Relaxed crystal structures

Ge3Si13 (P1), relaxed in HSE06:
{"group": "P1", "cell": {"a": 6.713, "b": 10.252, "c": 10.252, "alpha": 81.79, "beta": 70.91, "gamma": 83.74}, "sites": [["Ge", "1a", 0, 0, 0], ["Ge", "1a", 0.0008, 0.3736, 0.8759], ["Ge", "1a", 0.3723, 0.6057, 0.046], ["Ge", "1a", 0.5001, 0.8157, 0.0619], ["Ge", "1a", 0.8726, 0.6737, 0.3579], ["Ge", "1a", 0.874, 0.5508, 0.7303], ["Si", "1a", 0.0006, 0.2499, 0.2507], ["Si", "1a", -0.0003, 0.879, 0.3754], ["Si", "1a", 0.0002, 0.7554, 0.7475], ["Si", "1a", 0.0027, 0.4979, 0.4962], ["Si", "1a", 0.3721, 0.8616, 0.2996], ["Si", "1a", 0.3723, 0.7372, 0.6706], ["Si", "1a", 0.3735, 0.111, 0.5463], ["Si", "1a", 0.3746, 0.2328, 0.1717], ["Si", "1a", 0.3747, 0.4838, 0.4215], ["Si", "1a", 0.3782, 0.9887, 0.9172], ["Si", "1a", 0.3796, 0.3597, 0.7939], ["Si", "1a", 0.4927, 0.6883, 0.4384], ["Si", "1a", 0.496, 0.5638, 0.8079], ["Si", "1a", 0.4989, 0.0631, 0.3135], ["Si", "1a", 0.5004, 0.1898, 0.9361], ["Si", "1a", 0.5009, 0.3127, 0.5612], ["Si", "1a", 0.5002, 0.4335, 0.1895], ["Si", "1a", 0.5003, 0.9395, 0.6851], ["Si", "1a", 0.8716, 0.1712, 0.8569], ["Si", "1a", 0.8723, 0.0489, 0.237], ["Si", "1a", 0.872, 0.4201, 0.1128], ["Si", "1a", 0.8749, 0.2968, 0.4834], ["Si", "1a", 0.8738, 0.9252, 0.6082], ["Si", "1a", 0.8778, 0.7946, 0.9818], ["Si", "1a", 0.9946, 0.6233, 0.1226], ["Si", "1a", 0.9993, 0.1266, 0.6238]]}

SrP2 (P21/c), relaxed in HSE06:
{"group": "P2_1/c", "cell": {"a": 6.146, "b": 11.94, "c": 7.462, "beta": 126.62}, "sites": [["Sr", "2a", 0, 0, 0], ["Sr", "4e", 0.2905, 0.1668, 0.6874], ["P", "4e", 0.1629, 0.6924, 0.3338], ["P", "4e", 0.2912, 0.6327, 0.9335], ["P", "4e", 0.4329, 0.6023, 0.2827]]}

TbP5 (P21/m), relaxed in HSE06:
{"group": "P2_1/m", "cell": {"a": 4.956, "b": 9.405, "c": 5.349, "beta": 102.06}, "sites": [["Tb", "2e", 0.0038, 0.25, 0.3472], ["P", "2e", 0.2806, 0.25, 0.8933], ["P", "4f", 0.288, 0.5287, 0.4046], ["P", "4f", 0.3852, 0.5919, 0.0457]]}
